Relaxed surfaces of Mn2Al5 (Cmcm)

Miller indices refer to the conventional cell with roughly a = 3.9 Å, b = 27.0 Å, c = 3.9 Å. A slab's termination, or an adsorbate's site, needn't be the most stable one. Unless it was free, the lattice is the bulk crystal's, which may come from another functional.

A (010) slab with NH added as an adsorbate (Al40HMn16N, net moment 2.4 μB), relaxed in r2SCAN with the first 32 atoms held:
58
Lattice="0 7.7869 0 -7.7719 -3.8935 0 0 0 25.8058" pbc="T T F"
Al -6.8 -1.947 5.912
Al -4.857 0 5.911
Al -0.971 0 5.911
Al -6.8 1.947 5.912
Al -2.914 1.947 5.912
Al -4.857 3.893 5.911
Al -0.971 3.893 5.911
Al -2.914 5.84 5.912
Mn -4.857 -1.947 7.914
Al -6.8 0 7.872
Al -2.914 0 7.872
Mn -4.857 1.947 7.914
Mn -0.971 1.947 7.914
Al -6.8 3.893 7.872
Al -2.914 3.893 7.872
Mn -0.971 5.84 7.914
Al -6.8 -1.947 9.852
Al -4.857 0 9.853
Al -0.971 0 9.853
Al -6.8 1.947 9.852
Al -2.914 1.947 9.852
Al -4.857 3.893 9.853
Al -0.971 3.893 9.853
Al -2.914 5.84 9.852
Mn -4.857 -1.947 11.639
Mn -4.857 1.947 11.639
Mn -0.971 1.947 11.639
Mn -0.971 5.84 11.639
Mn -6.8 0 11.667
Mn -2.914 0 11.667
Mn -6.8 3.893 11.667
Mn -2.914 3.893 11.667
Al -0.971 0.013 13.433
Al -6.777 1.947 13.44
Al -0.971 3.88 13.433
Al -2.938 5.84 13.44
Al -6.793 -1.947 13.452
Al -4.857 0 13.462
Al -2.922 1.947 13.452
Al -4.857 3.893 13.462
Al -0.971 5.84 15.295
Mn -6.805 0.025 15.431
Mn -2.91 -0.025 15.431
Al -0.971 1.946 15.398
Mn -6.805 3.869 15.431
Mn -2.91 3.918 15.431
Al -4.899 -1.947 15.457
Al -4.816 1.947 15.457
Al -0.971 -0.042 17.317
Al -6.812 1.947 17.342
Al -0.971 3.935 17.316
Al -2.902 5.84 17.343
Al -6.867 -1.947 17.43
Al -2.847 1.947 17.43
Al -4.857 0 17.455
Al -4.858 3.893 17.455
N -0.971 5.84 18.229
H -0.972 5.84 19.252

A (010) slab with NH2 added as an adsorbate (Al40H2Mn16N, net moment 1.8 μB), relaxed in r2SCAN with the first 32 atoms held:
59
Lattice="0 7.7869 0 -7.7719 -3.8935 0 0 0 25.8058" pbc="T T F"
Al -6.8 -1.947 5.912
Al -4.857 0 5.911
Al -0.971 0 5.911
Al -6.8 1.947 5.912
Al -2.914 1.947 5.912
Al -4.857 3.893 5.911
Al -0.971 3.893 5.911
Al -2.914 5.84 5.912
Mn -4.857 -1.947 7.914
Al -6.8 0 7.872
Al -2.914 0 7.872
Mn -4.857 1.947 7.914
Mn -0.971 1.947 7.914
Al -6.8 3.893 7.872
Al -2.914 3.893 7.872
Mn -0.971 5.84 7.914
Al -6.8 -1.947 9.852
Al -4.857 0 9.853
Al -0.971 0 9.853
Al -6.8 1.947 9.852
Al -2.914 1.947 9.852
Al -4.857 3.893 9.853
Al -0.971 3.893 9.853
Al -2.914 5.84 9.852
Mn -4.857 -1.947 11.639
Mn -4.857 1.947 11.639
Mn -0.971 1.947 11.639
Mn -0.971 5.84 11.639
Mn -6.8 0 11.667
Mn -2.914 0 11.667
Mn -6.8 3.893 11.667
Mn -2.914 3.893 11.667
Al -4.86 0.004 13.443
Al -2.91 1.941 13.443
Al -0.97 3.9 13.448
Al -2.91 5.846 13.45
Al -6.803 -1.949 13.451
Al -0.97 -0.004 13.458
Al -6.803 1.948 13.455
Al -4.859 3.89 13.452
Mn -2.92 3.873 15.344
Al -4.842 -1.923 15.405
Mn -6.804 0.019 15.408
Mn -2.911 0.002 15.426
Al -4.845 1.937 15.424
Al -0.972 1.956 15.417
Mn -6.797 3.89 15.413
Al -0.977 5.845 15.454
Al -6.773 -1.888 17.333
Al -4.826 3.915 17.313
Al -4.836 0.002 17.415
Al -0.939 0.044 17.401
Al -2.918 1.949 17.395
Al -6.772 1.957 17.41
Al -1.034 3.865 17.372
Al -2.936 5.791 17.369
N -0.002 6.816 18.812
H -7.195 3.501 19.418
H -0.6 6.231 19.389
